Monoclinic KRbMg3GeP4 from first principles

This crystal was modelled from Rb2Mg3GeP4 (C222; itself a constructed crystal) by replacing 50% of the Rb by K in an ordered pattern.

Our DFT code relaxed the cell in r2SCAN, with our DFT code's soft PAW datasets, plane waves to 500 eV, Gaussian smearing of 0.02 eV. That geometry also served for G0W0@HSE06 (VASP). A copy was also relaxed with PBEsol (our DFT code).

Computing times, on virtual CPUs of a shared AMD EPYC server
Method | k-points | One run
r2SCAN (our DFT code) | 5×5×5 | 94 s on 1 CPU
PBEsol (our DFT code) | 5×5×5 | 52 s on 1 CPU
rSCAN (GPAW) | 5×5×5 | not given
DD-r2SCANH (VASP) | 3×3×3 | not given
HSE06 (VASP) | 3×3×3 | not given
G0W0@HSE06 (VASP) | 3×3×2 | not given
evGW@r2SCAN (VASP) | 2×2×2 | not given
One run is the wall time to compute the 10-atom cell from scratch, at fixed geometry with those k-points, plus any analysis of its bands, orbitals and charges, which differs between methods. One run of DD-r2SCANH (VASP) leaves out the run for its permittivity.

The G0W0@HSE06 k-mesh misses a band edge, which was reached by a step of 0.29 eV along the r2SCAN bands. The formation energy's elemental references include orthorhombic P.

The crystal is monoclinic (P2). Its primitive cell in fractional coordinates:
a, b, c = 7.741, 7.62, 5.978 Å; α, β, γ = 90°, 90°, 134.27°
Mg 0 0 0.9977
Mg 0.5 0.5 0.9977
Mg 0.5 0.5 0.4975
P 0.1377 0.3351 0.729
P 0.8623 0.6649 0.729
P 0.3248 0.1271 0.2659
P 0.6752 0.8729 0.2659
Ge 0 0 0.4978
K 0 0.5 0.2735
Rb 0.5 0 0.7461

Property | Method and value
Band gap (eV) | r2SCAN gives 1.17, G0W0@HSE06 gives 2.20, PBEsol gives 0.82
Formation energy (eV/atom) | r2SCAN gives −0.643, PBEsol gives −0.508
Volume per atom (Å³) | r2SCAN gives 25.25, PBEsol gives 24.59
Mean static permittivity | r2SCAN gives 12.5
Bulk modulus (GPa) | PBEsol gives 26
Harmonic-mean electron mass (m_e) | r2SCAN gives 0.443, PBEsol gives 0.424

In r2SCAN the gap is indirect; the valence edge is mainly P p; the conduction edge is mainly P p and Ge s. evGW@r2SCAN tends to overestimate gaps. The self-consistent evGW@r2SCAN in the program VASP gives a band gap of 2.33 eV.

At 0 K, r2SCAN finds no imaginary vibration at the zone centre.